Relaxed structures: Ir(111) on GaPO4(01−12) (berlinite structure)

The metal film is strained to fit the substrate, and the learned potential PET-MAD placed it. DFT then relaxed the substrate's upper half and the film's two nearest planes, with the rest of the film rigid.

The substrate's slab alone (9 Ga, 36 O and 9 P atoms), relaxed in r2SCAN+rVV10:
54
Lattice="4.8449 0 0 0 13.8568 0 0 0 28.494" pbc="T T F"
O 3.423 12.635 5.5
O 2.491 5.379 5.709
O 2.189 10.275 5.687
O 0.711 1.066 6.092
O 3.351 7.735 6.13
P 2.58 11.627 6.325
O 2.703 2.506 6.593
O 0.46 3.511 6.568
Ga 3.597 4.092 6.609
Ga 4.74 13.369 6.599
P 2.809 6.449 6.788
P 1.225 2.236 6.932
O 1.346 12.3 6.93
Ga 3.256 9.304 7.031
O 3.576 11.097 7.419
O 3.885 5.675 7.597
O 1.623 6.862 7.692
O 3.688 13.845 8.04
O 1.105 1.915 8.437
O 3.729 8.66 8.71
O 3.189 3.619 9.442
O 0.649 10.251 9.437
Ga 1.326 6.473 9.5
P 3.752 13.405 9.506
O 3.016 12.082 9.761
Ga 2.193 2.157 9.899
O 0.376 4.962 9.894
P 4.608 9.085 9.899
O 0.376 13.209 9.904
O 3.008 6.077 10.12
P 3.767 4.775 10.315
O 0.698 7.949 10.29
O 3.17 0.687 10.38
Ga 1.323 11.699 10.361
O 3.717 9.405 11.11
O 1.077 2.364 11.336
O 3.718 4.376 11.823
O 1.15 6.165 12.045
O 1.597 11.329 12.148
O 3.913 12.386 12.225
P 1.286 2.027 12.826
Ga 3.76 8.858 12.877
Ga 0.25 4.814 12.983
Ga 3.655 0.149 13.145
O 2.77 1.738 13.097
P 2.799 11.669 13.053
O 0.642 8.412 13.25
O 0.498 0.795 13.259
P 1.344 7.051 13.312
O 2.842 7.373 13.477
O 0.879 3.258 13.651
O 3.271 10.381 13.74
O 2.527 12.781 14.102
O 0.724 6.085 14.358

The strained film alone (40 Ir atoms), relaxed in r2SCAN+rVV10:
40
Lattice="4.8449 0 0 0 13.8568 0 0 0 28.494" pbc="T T F"
Ir 1.825 0.226 16.457
Ir 4.247 1.612 16.457
Ir 1.825 2.998 16.457
Ir 4.248 4.383 16.457
Ir 1.825 5.769 16.457
Ir 4.248 7.155 16.457
Ir 1.825 8.54 16.457
Ir 4.247 9.926 16.457
Ir 1.825 11.312 16.457
Ir 4.248 12.698 16.457
Ir 3.434 0.228 18.596
Ir 1.011 1.613 18.596
Ir 3.434 2.999 18.596
Ir 1.011 4.385 18.596
Ir 3.434 5.77 18.596
Ir 1.011 7.156 18.596
Ir 3.434 8.542 18.596
Ir 1.011 9.927 18.596
Ir 3.434 11.313 18.596
Ir 1.011 12.699 18.596
Ir 0.199 0.229 20.751
Ir 2.621 1.615 20.751
Ir 0.199 3 20.751
Ir 2.621 4.386 20.751
Ir 0.199 5.772 20.751
Ir 2.621 7.157 20.751
Ir 0.199 8.543 20.751
Ir 2.621 9.929 20.751
Ir 0.199 11.314 20.751
Ir 2.621 12.7 20.751
Ir 1.813 0.229 22.965
Ir 4.236 1.615 22.965
Ir 1.813 3 22.965
Ir 4.236 4.386 22.965
Ir 1.813 5.772 22.965
Ir 4.236 7.157 22.965
Ir 1.813 8.543 22.965
Ir 4.236 9.929 22.965
Ir 1.813 11.314 22.965
Ir 4.236 12.7 22.965
